Relaxed crystal structures

Ba2GeBr6 (P31m), relaxed in r2SCAN+rVV10:
{"group": "P31m", "cell": {"a": 8.474, "c": 4.554}, "sites": [["Ge", "1a", 0, 0, 0.185], ["Ba", "2b", "1/3", "2/3", 0.4876], ["Br", "3c", 0.4213, 0, -0.0045], ["Br", "3c", 0.76, 0, 0.5197]]}

Ba2MgBr6 (P-62m), relaxed in r2SCAN+rVV10:
{"group": "P-62m", "cell": {"a": 8.545, "c": 4.19}, "sites": [["Mg", "1a", 0, 0, 0], ["Ba", "2d", "1/3", "2/3", 0.5], ["Br", "3f", 0.4197, 0, 0], ["Br", "3g", 0.7698, 0, 0.5]]}

BaBrCl (F-43m), relaxed in r2SCAN+rVV10:
{"group": "F-43m", "cell": {"a": 7.486}, "sites": [["Ba", "4a", 0, 0, 0], ["Br", "4c", 0.25, 0.25, 0.25], ["Cl", "4d", 0.75, 0.75, 0.75]]}

LiBaBr3 (Ama2), relaxed in r2SCAN+rVV10:
{"group": "Ama2", "cell": {"a": 9.892, "b": 13.008, "c": 4.47}, "sites": [["Li", "4a", 0, 0, 0], ["Ba", "4b", 0.25, 0.2459, 0.4059], ["Br", "4b", 0.25, 0.0611, 0.9068], ["Br", "8c", 0.0565, 0.3605, 0.9056]]}

BaAgBr3 (Cmcm), relaxed in r2SCAN+rVV10:
{"group": "Cmcm", "cell": {"a": 4.542, "b": 12.911, "c": 10.177}, "sites": [["Ag", "4a", 0, 0, 0], ["Ba", "4c", 0, 0.2453, 0.25], ["Br", "4c", 0, 0.9288, 0.25], ["Br", "8f", 0, 0.3583, 0.5562]]}

BaCuBr3 (Ama2), relaxed in r2SCAN+rVV10:
{"group": "Ama2", "cell": {"a": 9.306, "b": 12.394, "c": 4.941}, "sites": [["Cu", "4a", 0, 0, 0], ["Ba", "4b", 0.25, 0.2593, 0.3163], ["Br", "4b", 0.25, 0.0509, 0.8203], ["Br", "8c", 0.0566, 0.3544, 0.8152]]}

BaCuBr3 (Cc), relaxed in r2SCAN+rVV10:
{"group": "Cc", "cell": {"a": 4.854, "b": 12.391, "c": 9.876, "beta": 90.22}, "sites": [["Ba", "4a", 0, 0.2389, 0], ["Cu", "4a", 0.2237, 0.4845, 0.8332], ["Br", "4a", 0.0051, 0.3547, 0.6923], ["Br", "4a", 0.0081, 0.0633, 0.5113], ["Br", "4a", 0.4968, 0.1505, 0.806]]}

Ba3Br5F (Amm2), relaxed in r2SCAN+rVV10:
{"group": "Amm2", "cell": {"a": 4.836, "b": 14.429, "c": 7.78}, "sites": [["Ba", "2a", 0, 0, 0], ["Ba", "4e", 0.5, 0.1529, 0.5891], ["F", "2b", 0.5, 0, 0.7925], ["Br", "2a", 0, 0, 0.5037], ["Br", "4d", 0, 0.2117, 0.8544], ["Br", "4e", 0.5, 0.124, 0.1774]]}

Ba3OBr4 (Amm2), relaxed in r2SCAN:
{"group": "Amm2", "cell": {"a": 4.698, "b": 14.734, "c": 7.83}, "sites": [["Ba", "2a", 0, 0, 0], ["Ba", "4e", 0.5, 0.1517, 0.6293], ["O", "2b", 0.5, 0, 0.764], ["Br", "4d", 0, 0.212, 0.8905], ["Br", "4e", 0.5, 0.1179, 0.2225]]}

Ba3HBr5 (Amm2), relaxed in r2SCAN+rVV10:
{"group": "Amm2", "cell": {"a": 4.817, "b": 14.456, "c": 7.898}, "sites": [["Ba", "2a", 0, 0, 0], ["Ba", "4e", 0.5, 0.1553, 0.573], ["H", "2b", 0.5, 0, 0.7851], ["Br", "2a", 0, 0, 0.4908], ["Br", "4d", 0, 0.2089, 0.842], ["Br", "4e", 0.5, 0.1246, 0.1689]]}

LiBaBr3 (Ama2), relaxed in r2SCAN:
{"group": "Ama2", "cell": {"a": 9.861, "b": 13.304, "c": 4.578}, "sites": [["Li", "4a", 0, 0, 0], ["Ba", "4b", 0.25, 0.2434, 0.3621], ["Br", "4b", 0.25, 0.0627, 0.8672], ["Br", "8c", 0.0586, 0.3575, 0.8591]]}
